Relaxed structures: I-4 ZnGa2Te4(100) on I4mm Pb2ZrTiO6(110) [perovskite (100)]

1 cell of ZnGa2Te4(100) on 2 of Pb2ZrTiO6(110), with [010] along [1-11]; the film is strained by −1.3% and −4.5% in the plane and +2.9% along its normal. The learned potential PET-MAD placed the film on the substrate, for up to three pairs of terminations. DFT then relaxed up to 6 Å on each side of the interface, with the rest of the substrate held and the rest of the film rigid, and the same atoms of each slab alone.

The interface (16 Ga, 60 O, 20 Pb, 32 Te, 10 Ti, 8 Zn and 10 Zr atoms), relaxed in r2SCAN+rVV10:
156
Lattice="5.7721 0 0 -0.3536 11.5387 0 0 0 60.48" pbc="T T F"
Pb 1.295 1.424 7.384
O 4.802 1.561 7.356
Pb 1.118 7.194 7.384
O 4.625 7.33 7.356
O 1.714 3.699 7.485
Pb 4.099 3.858 7.455
O 1.538 9.468 7.485
Pb 3.922 9.628 7.455
O -0.028 5.157 9.246
O -0.205 10.926 9.246
Zr 4.496 1.129 9.35
Ti 1.473 4.09 9.307
O 2.815 5.531 9.274
Zr 4.319 6.898 9.35
Ti 1.296 9.859 9.307
O 2.638 11.301 9.274
O 3.434 2.858 9.405
O 3.257 8.627 9.405
O 0.628 2.261 9.45
O 0.451 8.031 9.45
O 1.745 3.916 11.318
O 1.569 9.685 11.318
O 4.719 1.111 11.439
Pb 4.185 4.093 11.41
O 4.542 6.881 11.439
Pb 4.008 9.862 11.41
Pb 1.432 1.33 11.464
Pb 1.255 7.1 11.464
Ti 4.495 1.239 13.396
O 0.276 2.449 13.396
O 3.178 2.515 13.396
Zr 1.508 4.136 13.396
O 3.156 5.418 13.396
O 0.105 5.496 13.396
Ti 4.318 7.008 13.396
O 0.1 8.218 13.396
O 3.002 8.285 13.396
Zr 1.331 9.905 13.396
O 2.979 11.188 13.396
O -0.072 11.265 13.396
O 4.691 1.049 15.347
O 4.514 6.818 15.347
Pb 1.448 1.395 15.406
Pb 4.246 4.279 15.406
Pb 1.271 7.164 15.406
Pb 4.069 10.049 15.406
O 1.716 3.934 15.464
O 1.539 9.703 15.464
Zr 4.482 1.251 17.415
O 0.358 2.534 17.415
O 3.08 2.611 17.415
Ti 1.52 4.124 17.415
O 3.074 5.334 17.415
O 0.204 5.4 17.415
Zr 4.305 7.021 17.415
O 0.182 8.303 17.415
O 2.903 8.38 17.415
Ti 1.343 9.893 17.415
O 2.897 11.103 17.415
O 0.027 11.169 17.415
Pb 1.448 1.395 19.424
O 1.716 3.934 19.365
Pb 4.246 4.279 19.424
Pb 1.271 7.164 19.424
O 1.539 9.703 19.365
Pb 4.069 10.049 19.424
O 4.691 1.049 19.483
O 4.514 6.818 19.483
Ti 4.455 1.206 21.397
O 0.278 2.451 21.405
O 3.151 2.484 21.387
Zr 1.554 4.152 21.402
O 3.147 5.438 21.394
Ti 4.315 7.066 21.445
O 0.055 8.244 21.354
O 2.997 8.316 21.398
Zr 1.348 9.835 21.433
O 2.958 11.228 21.399
O 0.068 5.434 21.537
O 0.005 11.315 21.476
Pb 1.442 1.21 23.17
O 4.654 1.21 23.43
Pb 4.546 4.351 23.383
O 4.379 6.875 23.419
O 1.663 3.817 23.477
O 1.472 9.884 23.529
Pb 1.491 7.014 23.882
Pb 4.121 9.857 23.867
O 0.16 5.429 25.149
Ti 1.635 3.916 25.276
O 2.951 8.381 25.32
Ti 1.296 10.024 25.334
Zr 4.502 1.328 25.369
Zr 4.391 6.886 25.447
O 2.887 5.472 25.451
O 0.138 8.397 25.462
O -0.053 11.22 25.469
O 2.84 11.169 25.528
O 0.246 2.683 25.631
O 3.036 2.684 25.6
Te 2.499 8.794 28.12
Te 5.535 5.594 28.159
Ga 0.93 7.342 29.626
Zn 4.175 4.941 30.179
Ga 3.359 9.861 30.233
Te 2.456 0.339 31.253
Te 5.481 2.958 31.31
Te 5.226 8.67 31.47
Te 2.432 6.193 31.554
Ga 3.978 1.631 32.971
Ga 1.021 4.522 32.955
Zn 0.822 10.309 32.976
Te 5.18 6.051 34.378
Te 2.431 8.752 34.393
Te 5.575 0.309 34.58
Te 2.372 2.964 34.556
Zn 3.881 4.506 36.046
Ga 0.917 7.398 36.031
Ga 3.719 10.298 36.038
Te 2.471 0.282 37.452
Te 5.494 2.983 37.468
Te 5.082 8.733 37.63
Te 2.512 6.079 37.655
Ga 3.979 1.629 39.106
Ga 1.009 4.528 39.113
Zn 0.818 10.276 39.121
Te 5.18 6.051 40.527
Te 2.431 8.752 40.542
Te 5.575 0.309 40.729
Te 2.372 2.964 40.705
Zn 3.881 4.506 42.195
Ga 0.917 7.398 42.181
Ga 3.719 10.298 42.188
Te 2.471 0.282 43.601
Te 5.494 2.983 43.617
Te 2.512 6.079 43.804
Te 5.082 8.733 43.78
Ga 3.979 1.629 45.255
Ga 1.009 4.528 45.262
Zn 0.818 10.276 45.27
Te 5.18 6.051 46.676
Te 2.431 8.752 46.691
Te 5.575 0.309 46.878
Te 2.372 2.964 46.854
Ga 0.908 7.408 48.318
Ga 3.704 10.294 48.345
Zn 3.88 4.534 48.351
Te 2.528 0.379 49.722
Te 5.381 2.871 49.737
Te 5.079 8.714 49.943
Te 2.514 6.137 49.992
Ga 1.388 4.091 51.06
Zn 0.419 10.726 51.151
Ga 3.995 1.547 51.641
Te 2.578 3.198 53.076
Te 5.348 0.038 53.175

The strained slab of I-4 ZnGa2Te4(100) alone (16 Ga, 32 Te and 8 Zn atoms), relaxed in r2SCAN+rVV10:
56
Lattice="5.7721 0 0 -0.3536 11.5387 0 0 0 38.4" pbc="T T F"
Te 5.326 5.782 6.662
Te 2.25 9.005 6.743
Ga 0.869 7.331 8.172
Zn 4.169 4.953 8.722
Ga 3.375 9.894 8.79
Te 2.446 0.343 9.832
Te 5.461 2.979 9.874
Te 2.398 6.202 10.092
Te 5.181 8.659 10.056
Ga 3.957 1.651 11.54
Ga 0.999 4.542 11.519
Zn 0.789 10.315 11.539
Te 5.154 6.065 12.943
Te 2.405 8.766 12.958
Te 5.549 0.324 13.145
Te 2.346 2.978 13.121
Zn 3.855 4.521 14.611
Ga 0.89 7.412 14.596
Ga 3.693 10.312 14.603
Te 2.445 0.296 16.017
Te 5.468 2.997 16.033
Te 2.486 6.093 16.219
Te 5.055 8.748 16.195
Ga 3.953 1.643 17.671
Ga 0.983 4.543 17.678
Zn 0.792 10.29 17.685
Te 5.154 6.065 19.092
Te 2.405 8.766 19.107
Te 5.549 0.324 19.294
Te 2.346 2.978 19.27
Ga 0.89 7.412 20.745
Zn 3.855 4.521 20.76
Ga 3.693 10.312 20.752
Te 2.445 0.296 22.166
Te 5.468 2.997 22.182
Te 5.055 8.748 22.344
Te 2.486 6.093 22.369
Ga 3.953 1.643 23.82
Ga 0.983 4.543 23.827
Zn 0.792 10.29 23.835
Te 5.154 6.065 25.241
Te 2.405 8.766 25.256
Te 5.549 0.324 25.443
Te 2.346 2.978 25.419
Zn 3.854 4.549 26.916
Ga 0.882 7.422 26.882
Ga 3.678 10.308 26.909
Te 2.502 0.393 28.287
Te 5.355 2.885 28.302
Te 5.053 8.728 28.508
Te 2.488 6.151 28.557
Ga 1.362 4.105 29.624
Zn 0.393 10.74 29.715
Ga 3.969 1.561 30.206
Te 2.551 3.212 31.641
Te 5.322 0.053 31.74

The interface (16 Ga, 60 O, 20 Pb, 32 Te, 10 Ti, 8 Zn and 10 Zr atoms), relaxed in r2SCAN+rVV10:
156
Lattice="5.7721 0 0 -0.3536 11.5387 0 0 0 60.48" pbc="T T F"
O 0.216 2.483 7.244
O 0.039 8.253 7.244
O 3.178 2.519 7.331
Zr 1.514 4.131 7.327
O 0.097 5.491 7.308
O 3.113 5.479 7.252
O 3.001 8.288 7.331
Zr 1.337 9.9 7.327
O 2.937 11.248 7.252
O -0.08 11.26 7.308
Ti 4.5 1.241 7.428
Ti 4.323 7.011 7.428
Pb 1.519 1.359 9.12
Pb 4.305 4.229 9.095
Pb 1.342 7.129 9.12
Pb 4.128 9.998 9.095
O 4.66 1.079 9.223
O 4.483 6.848 9.223
O 1.671 3.965 9.275
O 1.494 9.734 9.275
Zr 4.483 1.246 11.304
O 0.354 2.541 11.293
O 3.076 2.59 11.255
Ti 1.515 4.126 11.295
O 3.079 5.32 11.289
O 0.221 5.396 11.278
Zr 4.306 7.015 11.304
O 0.177 8.31 11.293
O 2.899 8.36 11.255
Ti 1.338 9.896 11.295
O 2.903 11.089 11.289
O 0.044 11.165 11.278
O 1.716 3.934 13.22
O 1.539 9.703 13.22
O 4.691 1.049 13.338
Pb 1.448 1.395 13.279
Pb 4.246 4.279 13.279
O 4.514 6.818 13.338
Pb 1.271 7.164 13.279
Pb 4.069 10.049 13.279
Ti 4.495 1.239 15.288
O 0.276 2.449 15.288
O 3.178 2.515 15.288
Zr 1.508 4.136 15.288
O 3.156 5.418 15.288
O 0.105 5.496 15.288
Ti 4.318 7.008 15.288
O 0.1 8.218 15.288
O 3.002 8.285 15.288
Zr 1.331 9.905 15.288
O 2.979 11.188 15.288
O -0.072 11.265 15.288
O 4.691 1.049 17.239
O 4.514 6.818 17.239
Pb 1.448 1.395 17.297
Pb 4.246 4.279 17.297
Pb 1.271 7.164 17.297
Pb 4.069 10.049 17.297
O 1.716 3.934 17.356
O 1.539 9.703 17.356
Zr 4.482 1.251 19.307
O 0.358 2.534 19.307
O 3.08 2.611 19.307
Ti 1.52 4.124 19.307
O 3.074 5.334 19.307
O 0.204 5.4 19.307
Zr 4.305 7.021 19.307
O 0.182 8.303 19.307
O 2.903 8.38 19.307
Ti 1.343 9.893 19.307
O 2.897 11.103 19.307
O 0.027 11.169 19.307
Pb 1.503 1.41 21.235
Pb 1.338 7.187 21.233
O 1.663 3.916 21.261
Pb 4.406 4.333 21.292
O 1.501 9.679 21.263
Pb 4.21 10.112 21.3
O 4.698 1.033 21.381
O 4.533 6.805 21.384
O 0.508 2.243 23.223
O 0.36 8.004 23.243
Zr 1.625 4.152 23.343
O -0.128 5.174 23.281
O -0.273 10.963 23.284
Ti 4.528 1.302 23.381
O 3.39 2.761 23.445
O 2.956 5.684 23.411
Ti 4.37 7.063 23.377
Zr 1.447 9.91 23.352
O 2.796 11.435 23.4
O 3.238 8.525 23.453
O 4.913 1.066 25.212
Pb 4.663 4.452 25.237
O 4.773 6.814 25.204
Pb 4.47 10.211 25.222
Pb 1.401 1.561 25.269
O 1.191 3.821 25.338
Pb 1.283 7.316 25.299
O 1.058 9.593 25.361
Te 5.206 8.013 28.199
Te 2.226 11.144 28.213
Ga 0.819 9.531 29.697
Ga 3.681 0.551 30.266
Zn 4.126 7.143 30.285
Te 2.431 2.56 31.325
Te 5.452 5.189 31.392
Te 2.365 8.43 31.617
Te 5.157 10.902 31.556
Zn 1.127 1.008 33.043
Ga 3.932 3.865 33.047
Ga 0.977 6.766 33.038
Te 5.133 8.289 34.453
Te 2.384 10.989 34.469
Te 2.325 5.201 34.632
Te 5.528 2.547 34.656
Ga 4.025 0.996 36.114
Zn 3.834 6.744 36.122
Ga 0.869 9.635 36.107
Te 2.423 2.519 37.528
Te 5.447 5.22 37.544
Te 2.465 8.316 37.73
Te 5.034 10.971 37.706
Zn 1.124 0.975 39.196
Ga 3.932 3.866 39.182
Ga 0.962 6.766 39.189
Te 5.133 8.289 40.603
Te 2.384 10.989 40.618
Te 5.528 2.547 40.805
Te 2.325 5.201 40.781
Ga 4.025 0.996 42.263
Zn 3.834 6.744 42.271
Ga 0.869 9.635 42.256
Te 2.423 2.519 43.677
Te 5.447 5.22 43.693
Te 2.465 8.316 43.88
Te 5.034 10.971 43.855
Zn 1.124 0.975 45.346
Ga 3.932 3.866 45.331
Ga 0.962 6.766 45.338
Te 5.133 8.289 46.752
Te 2.384 10.989 46.767
Te 2.325 5.201 46.93
Te 5.528 2.547 46.954
Ga 4.011 0.993 48.42
Zn 3.833 6.772 48.427
Ga 0.861 9.645 48.393
Te 2.481 2.616 49.798
Te 5.334 5.109 49.813
Te 5.032 10.951 50.019
Te 2.467 8.374 50.068
Ga 1.341 6.329 51.135
Zn 0.726 1.424 51.227
Ga 3.948 3.784 51.717
Te 2.53 5.436 53.152
Te 5.301 2.276 53.251
